Relaxed structures: P212121 KAs(001) on F-43m InSb(100)

1 cell of KAs(001) on 2 of InSb(100), with [010] along [001]; the film is strained by +2.0% and −1.6% in the plane and −0.1% along its normal. The learned potential PET-MAD placed the film on the substrate, for up to three pairs of terminations. DFT then relaxed up to 6 Å on each side of the interface, with the rest of the substrate held and the rest of the film rigid, and the same atoms of each slab alone.

The interface (16 As, 14 In, 16 K and 14 Sb atoms), relaxed in r2SCAN+rVV10:
60
Lattice="4.6157 4.6157 0 -4.6157 4.6157 0 0 0 57.6" pbc="T T F"
Sb -0.364 2.307 7.062
In -2.288 6.902 7.087
Sb 0.401 6.923 7.064
In -4.61 4.614 8.759
In 0.002 4.613 8.757
Sb -2.303 4.629 10.416
Sb 2.312 4.602 10.413
In -2.308 2.308 12.029
In 2.308 2.308 12.029
Sb 0 2.308 13.661
Sb 0 6.923 13.661
In 0 0 15.293
In 0 4.616 15.293
Sb -2.308 4.616 16.925
Sb 2.308 4.616 16.925
In -2.308 2.308 18.556
In 2.308 2.308 18.556
Sb 0 2.308 20.188
Sb 0 6.923 20.188
In 0 0 21.82
In 0 4.616 21.82
Sb -2.304 4.561 23.421
Sb 2.31 4.633 23.462
In 2.198 2.257 24.992
In -2.293 2.316 25.14
Sb -0.138 7.22 26.627
Sb 0.055 2.117 26.894
In 0.684 4.787 27.694
K -2.629 3.971 28.566
K 2.183 2.34 29.717
As 2.463 5.513 29.71
As 0.241 5.16 30.706
As 4.357 4.629 31.161
K -1.754 3.051 32.029
As -0.428 7.037 32.239
K 1.871 4.53 33.408
K -3.533 5.26 34.195
As -1.111 3.048 35.355
K -0.358 6.283 35.706
As 1.182 3.161 36.293
As -2.835 3.745 37.037
K 3.259 5.285 37.629
As -2.755 6.053 37.978
K -0.326 3.854 39.141
K 0.41 7.738 39.964
As 2.606 5.328 41.121
K 1.847 2.099 41.474
As 0.313 5.222 42.062
As 4.33 4.647 42.811
K -1.773 3.097 43.395
As -0.376 6.958 43.742
K 1.811 4.526 44.909
K -3.522 5.197 45.749
As -1.129 3.032 46.918
K -0.32 6.251 47.251
As 1.209 3.126 47.772
As -2.795 3.701 48.659
K 3.443 5.113 49.104
As -2.747 6.086 49.487
K -0.249 4.073 50.543

The strained slab of P212121 KAs(001) alone (16 As and 16 K atoms), relaxed in r2SCAN+rVV10:
32
Lattice="4.6157 4.6157 0 -4.6157 4.6157 0 0 0 35.84" pbc="T T F"
K 0.639 7.786 6.959
As 2.605 5.287 7.974
K 1.645 2.236 8.368
As 0.217 5.225 8.791
As 4.269 4.62 9.694
K -1.836 3.093 10.246
As -0.45 6.891 10.544
K 1.715 4.504 11.701
K -3.522 5.266 12.558
As -1.1 3.054 13.718
K -0.347 6.29 14.069
As 1.193 3.167 14.656
As -2.824 3.752 15.4
K 3.27 5.291 15.992
As -2.744 6.059 16.341
K -0.315 3.861 17.505
K 0.421 7.744 18.327
As 2.617 5.334 19.484
K 1.859 2.105 19.837
As 0.324 5.229 20.425
As 4.341 4.654 21.174
K -1.762 3.103 21.759
As -0.365 6.964 22.105
K 1.823 4.532 23.272
K -3.511 5.203 24.112
As -1.118 3.038 25.281
K -0.309 6.257 25.614
As 1.22 3.132 26.135
As -2.783 3.708 27.022
K 3.454 5.119 27.467
As -2.736 6.092 27.851
K -0.238 4.08 28.906

The interface (16 As, 14 In, 16 K and 14 Sb atoms), relaxed in r2SCAN+rVV10:
60
Lattice="4.6157 4.6157 0 -4.6157 4.6157 0 0 0 60.48" pbc="T T F"
Sb 0.006 2.305 7.647
In 0.005 0.554 9.755
In 0.006 4.045 9.759
Sb -2.301 4.619 11.283
Sb 2.311 4.62 11.285
In -2.288 6.929 12.944
In 2.287 6.929 12.942
Sb 0 2.308 14.565
Sb 0 6.923 14.565
In 0 0 16.197
In 0 4.616 16.197
Sb -2.308 4.616 17.829
Sb 2.308 4.616 17.829
In -2.308 2.308 19.461
In 2.308 2.308 19.461
Sb 0 2.308 21.093
Sb 0 6.923 21.093
In 0 0 22.725
In 0 4.616 22.725
Sb -2.308 4.616 24.357
Sb 2.308 4.616 24.357
In -2.252 2.311 26.004
In -2.114 6.927 25.971
Sb 0.138 2.268 27.541
Sb 0.095 6.908 27.777
In 3.484 4.787 28.993
In -0.592 4.438 29.154
Sb -3.143 3.728 30.412
K 2.346 2.394 30.795
As 0.162 4.741 31.969
K -0.883 1.487 32.138
As -2.114 4.42 32.88
As 1.79 3.934 33.635
K 0.229 7.148 34.075
As 1.603 1.612 34.431
K -0.708 3.919 35.748
K 3.176 4.595 36.49
As 0.982 6.999 37.649
K -2.881 5.619 38.001
As -1.34 2.496 38.587
As -0.741 7.696 39.331
K 0.737 4.62 39.924
As -0.661 0.772 40.272
K -2.848 3.19 41.436
K -2.112 7.073 42.258
As 0.084 4.663 43.415
K -0.675 1.434 43.768
As -2.209 4.558 44.357
As 1.808 3.982 45.106
K 0.32 7.047 45.69
As -2.898 6.293 46.037
K -0.711 3.861 47.203
K 3.187 4.532 48.044
As 0.964 6.983 49.213
K -2.842 5.586 49.545
As -1.313 2.461 50.066
As -0.701 7.652 50.954
K 0.921 4.448 51.399
As -0.654 0.805 51.782
K -2.771 3.408 52.837
